Relaxed crystal structures

LaSi2P6 (Cmc21), relaxed in r2SCAN+rVV10:
{"group": "Cmc2_1", "cell": {"a": 10.155, "b": 28.253, "c": 10.415}, "sites": [["La", "4a", 0, 0.0413, 0], ["La", "4a", 0, 0.2341, 0.4624], ["La", "4a", 0, 0.3103, 0.9809], ["La", "4a", 0, 0.4188, 0.5759], ["Si", "8b", 0.1606, 0.0806, 0.3982], ["Si", "8b", 0.1705, 0.4336, 0.2167], ["Si", "8b", 0.171, 0.1785, 0.1911], ["Si", "8b", 0.1768, 0.1648, 0.8576], ["P", "4a", 0, 0.0428, 0.2971], ["P", "4a", 0, 0.0775, 0.7185], ["P", "4a", 0, 0.1558, 0.7229], ["P", "4a", 0, 0.2269, 0.1734], ["P", "4a", 0, 0.3173, 0.697], ["P", "4a", 0, 0.3452, 0.367], ["P", "4a", 0, 0.4253, 0.9357], ["P", "4a", 0, 0.4685, 0.1127], ["P", "8b", 0.1539, 0.0473, 0.5968], ["P", "8b", 0.1556, 0.3544, 0.2224], ["P", "8b", 0.1605, 0.458, 0.8227], ["P", "8b", 0.1658, 0.2666, 0.6908], ["P", "8b", 0.1997, 0.4707, 0.4026], ["P", "8b", 0.2035, 0.1562, 0.3977], ["P", "8b", 0.2055, 0.1229, 0.0398], ["P", "8b", 0.2066, 0.2415, 0.8873]]}

BeCdSi2P4 (I-4), relaxed in r2SCAN+rVV10:
{"group": "I-4", "cell": {"a": 5.362, "c": 10.441}, "sites": [["Be", "2a", 0, 0, 0], ["Cd", "2c", 0, 0.5, 0.25], ["Si", "2b", 0, 0, 0.5], ["Si", "2d", 0, 0.5, 0.75], ["P", "8g", 0.2256, 0.2663, 0.8857]]}

FeSi4P4 (P1), relaxed in r2SCAN+rVV10:
{"group": "P1", "cell": {"a": 4.863, "b": 5.533, "c": 6.048, "alpha": 85.31, "beta": 68.38, "gamma": 70.38}, "sites": [["Fe", "1a", 0, 0, 0], ["Si", "1a", 0.2388, 0.3382, 0.4308], ["Si", "1a", 0.3449, 0.5995, 0.8856], ["Si", "1a", 0.6811, 0.777, 0.2163], ["Si", "1a", 0.8473, 0.9712, 0.6974], ["P", "1a", 0.1565, 0.0109, 0.3088], ["P", "1a", 0.3291, 0.2187, 0.769], ["P", "1a", 0.6351, 0.3992, 0.1172], ["P", "1a", 0.7631, 0.6417, 0.5647]]}

BeCdSi2P4 (I-42m), relaxed in r2SCAN+rVV10:
{"group": "I-42m", "cell": {"a": 5.264, "c": 10.741}, "sites": [["Be", "2a", 0, 0, 0], ["Cd", "2b", 0, 0, 0.5], ["Si", "4d", 0, 0.5, 0.25], ["P", "8i", 0.223, 0.223, 0.1285]]}

CdSiP2 (P-4m2), relaxed in r2SCAN+rVV10:
{"group": "P-4m2", "cell": {"a": 3.768, "c": 5.93}, "sites": [["Cd", "1a", 0, 0, 0], ["Si", "1c", 0.5, 0.5, 0.5], ["P", "2g", 0, 0.5, 0.2827]]}
